Relaxed surfaces of CdSnSbP (Cc)

Miller indices refer to the conventional cell with roughly a = 8.9 Å, b = 8.9 Å, c = 7.5 Å, beta = 125.3°. A slab's termination, or an adsorbate's site, needn't be the most stable one. Unless it was free, the lattice is the bulk crystal's, which may come from another functional.

A (010) slab (6 Cd, 6 P, 6 Sb and 6 Sn atoms), relaxed in r2SCAN+rVV10:
24
Lattice="7.3374 0 0 -2.3122 7.1067 0 0 0 25.6929" pbc="T T F"
Sb 2.745 0.993 6.745
P 5.11 4.491 7.298
Sn 2.881 3.488 7.84
Cd -1.897 6.991 7.751
Cd 3.413 0.189 9.422
Sn -1.022 3.808 9.408
P 1.35 4.692 9.409
Sb 6.093 1.043 9.638
Cd 2.457 3.639 11.503
P 2.45 1.074 11.653
Sb 5.054 4.617 11.793
Sn 0.064 0.302 11.985
Sn 3.733 0.302 13.708
Sb 1.385 4.617 13.9
P 6.118 1.074 14.04
Cd 6.126 3.639 14.19
Sb 2.424 1.043 16.055
Cd 7.082 0.189 16.271
Sn 2.646 3.808 16.285
P 5.019 4.692 16.284
Sn -0.788 3.488 17.853
Cd 1.772 6.991 17.942
P 1.442 4.491 18.395
Sb 6.414 0.993 18.948

A (010) slab (10 Cd, 10 P, 10 Sb and 10 Sn atoms), relaxed in r2SCAN+rVV10 with the first 16 atoms held:
40
Lattice="7.3374 0 0 -2.3122 7.1067 0 0 0 34.2038" pbc="T T F"
Cd 2.521 3.554 13.624
Sn 0.173 0.248 13.941
P 2.556 1.025 13.891
Sb 5.087 4.589 13.871
Sn 3.842 0.248 15.905
P 6.225 1.025 15.955
Sb 1.418 4.589 15.976
Cd -1.148 3.554 16.222
Cd 0.008 0 17.982
Sb 2.574 1.035 18.228
P 5.069 4.579 18.249
Sn 2.686 3.801 18.299
Sb 6.243 1.035 20.333
Sn -0.983 3.801 20.263
P 1.4 4.579 20.313
Cd 3.677 0 20.58
P 6.359 0.99 6.768
Sb 1.682 4.426 6.926
Sn 4.295 0.027 7.572
Cd -0.838 3.322 7.732
Cd 7.274 0.004 8.969
P 5.088 4.579 9.438
Sb 2.522 0.954 9.486
Sn 2.681 3.755 9.464
Sb 6.305 1.013 11.522
Sn -0.977 3.817 11.51
P 1.438 4.562 11.541
Cd 1.411 7.097 11.874
Cd 2.567 3.544 22.329
Sn 0.179 0.264 22.694
P 2.594 1.008 22.663
Sb 5.149 4.567 22.682
Sn 3.837 0.201 24.74
Sb 1.365 4.508 24.718
P 6.244 1.025 24.766
Cd 6.117 3.557 25.235
Cd -1.994 6.875 26.472
Sn 3.139 3.581 26.632
Sb 2.839 0.872 27.278
P 5.203 4.544 27.436
